Relaxed crystal structures

TbNi3CuB (P6/mmm), relaxed in r2SCAN:
{"group": "P6/mmm", "cell": {"a": 5.004, "c": 6.863}, "sites": [["Tb", "1a", 0, 0, 0], ["Tb", "1b", 0, 0, 0.5], ["Ni", "6i", 0.5, 0, 0.2954], ["Cu", "2c", "1/3", "2/3", 0], ["B", "2d", "1/3", "2/3", 0.5]]}

Cu4Zn3Ga2 (R-3m), relaxed in r2SCAN:
{"group": "R-3m", "cell": {"a": 4.111, "c": 25.119}, "sites": [["Cu", "6c", 0, 0, 0.0991], ["Cu", "6c", 0, 0, 0.295], ["Zn", "3a", 0, 0, 0], ["Zn", "6c", 0, 0, 0.3986], ["Ga", "6c", 0, 0, 0.1959]]}

Cu4Zn3Ga2 (P4/mmm), relaxed in r2SCAN:
{"group": "P4/mmm", "cell": {"a": 2.879, "c": 14.553}, "sites": [["Zn", "1a", 0, 0, 0], ["Cu", "2h", 0.5, 0.5, 0.1034], ["Zn", "2g", 0, 0, 0.2049], ["Cu", "2h", 0.5, 0.5, 0.311], ["Ga", "2g", 0, 0, 0.4149]]}

CaCuAl4 (Cmcm), relaxed in r2SCAN:
{"group": "Cmcm", "cell": {"a": 4.09, "b": 15.437, "c": 6.793}, "sites": [["Ca", "4c", 0, 0.3801, 0.25], ["Cu", "4c", 0, 0.7289, 0.25], ["Al", "4a", 0, 0, 0], ["Al", "4c", 0, 0.5734, 0.25], ["Al", "8f", 0, 0.1849, 0.0557]]}

YCu4Be (P-6m2), relaxed in r2SCAN:
{"group": "P-6m2", "cell": {"a": 5.033, "c": 3.834}, "sites": [["Y", "1a", 0, 0, 0], ["Cu", "1c", "1/3", "2/3", 0], ["Cu", "3k", 0.5043, 0.4957, 0.5], ["Be", "1e", "2/3", "1/3", 0]]}

Y3Cu2Ge4 (C2/m), relaxed in r2SCAN:
{"group": "C2/m", "cell": {"a": 10.743, "b": 4.151, "c": 8.118, "beta": 101.91}, "sites": [["Y", "2a", 0, 0, 0], ["Y", "4i", 0.3388, 0, 0.3321], ["Cu", "4i", 0.3893, 0, 0.7157], ["Ge", "4i", 0.0626, 0, 0.3859], ["Ge", "4i", 0.2872, 0, 0.9402]]}

Cu2ZnGa (Fm-3m), relaxed in r2SCAN:
{"group": "Fm-3m", "cell": {"a": 5.885}, "sites": [["Ga", "4a", 0, 0, 0], ["Zn", "4b", 0.5, 0.5, 0.5], ["Cu", "8c", 0.25, 0.25, 0.25]]}
